Relaxed structures: RhPdO2

In RhPdO2, a fraction x of the Pd atoms was replaced by Pt. Every composition used one cell of 16 atoms with 4 of these sites, and the atoms and the lattice relaxed.

Rh4Pd3PtO8 (R-3m), relaxed in PBEsol (VASP):
{"group": "R-3m", "cell": {"a": 6.015, "c": 18.032}, "sites": [["O", "6c", 0, 0, 0.1096], ["O", "18h", 0, 0.5, 0.8899], ["Pd", "9e", 0, 0.5, 0], ["Pt", "3a", 0, 0, 0], ["Rh", "3b", 0, 0, 0.5], ["Rh", "9d", 0, 0.5, 0.5]]}

Rh2PdPtO4 (P2/m), relaxed in r2SCAN (VASP):
{"group": "P2/m", "cell": {"a": 5.247, "b": 3.017, "c": 6.315, "beta": 106.12}, "sites": [["O", "2m", 0.11, 0, 0.3288], ["O", "2n", 0.3895, 0.5, 0.6699], ["Pd", "1e", 0.5, 0.5, 0], ["Pt", "1a", 0, 0, 0], ["Rh", "1f", 0, 0.5, 0.5], ["Rh", "1g", 0.5, 0, 0.5]]}

Rh2PdPtO4 (P2/m), relaxed in PBEsol (VASP):
{"group": "P2/m", "cell": {"a": 5.202, "b": 2.992, "c": 6.278, "beta": 106.09}, "sites": [["O", "2m", 0.1098, 0, 0.3282], ["O", "2n", 0.3896, 0.5, 0.6701], ["Pd", "1e", 0.5, 0.5, 0], ["Pt", "1a", 0, 0, 0], ["Rh", "1f", 0, 0.5, 0.5], ["Rh", "1g", 0.5, 0, 0.5]]}

Rh4PdPt3O8 (R-3m), relaxed in PBEsol (VASP):
{"group": "R-3m", "cell": {"a": 5.976, "c": 18.162}, "sites": [["O", "6c", 0, 0, 0.3902], ["O", "18h", 0.0001, 0.5, 0.6092], ["Pd", "3b", 0, 0, 0.5], ["Pt", "9d", 0, 0.5, 0.5], ["Rh", "3a", 0, 0, 0], ["Rh", "9e", 0, 0.5, 0]]}

RhPtO2 (R-3m), relaxed in r2SCAN (VASP):
{"group": "R-3m", "cell": {"a": 3.004, "c": 18.313}, "sites": [["O", "6c", 0, 0, 0.1093], ["Pt", "3a", 0, 0, 0], ["Rh", "3b", 0, 0, 0.5]]}

RhPtO2 (R-3m), relaxed in PBEsol (VASP):
{"group": "R-3m", "cell": {"a": 2.978, "c": 18.224}, "sites": [["O", "6c", 0, 0, 0.1091], ["Pt", "3a", 0, 0, 0], ["Rh", "3b", 0, 0, 0.5]]}
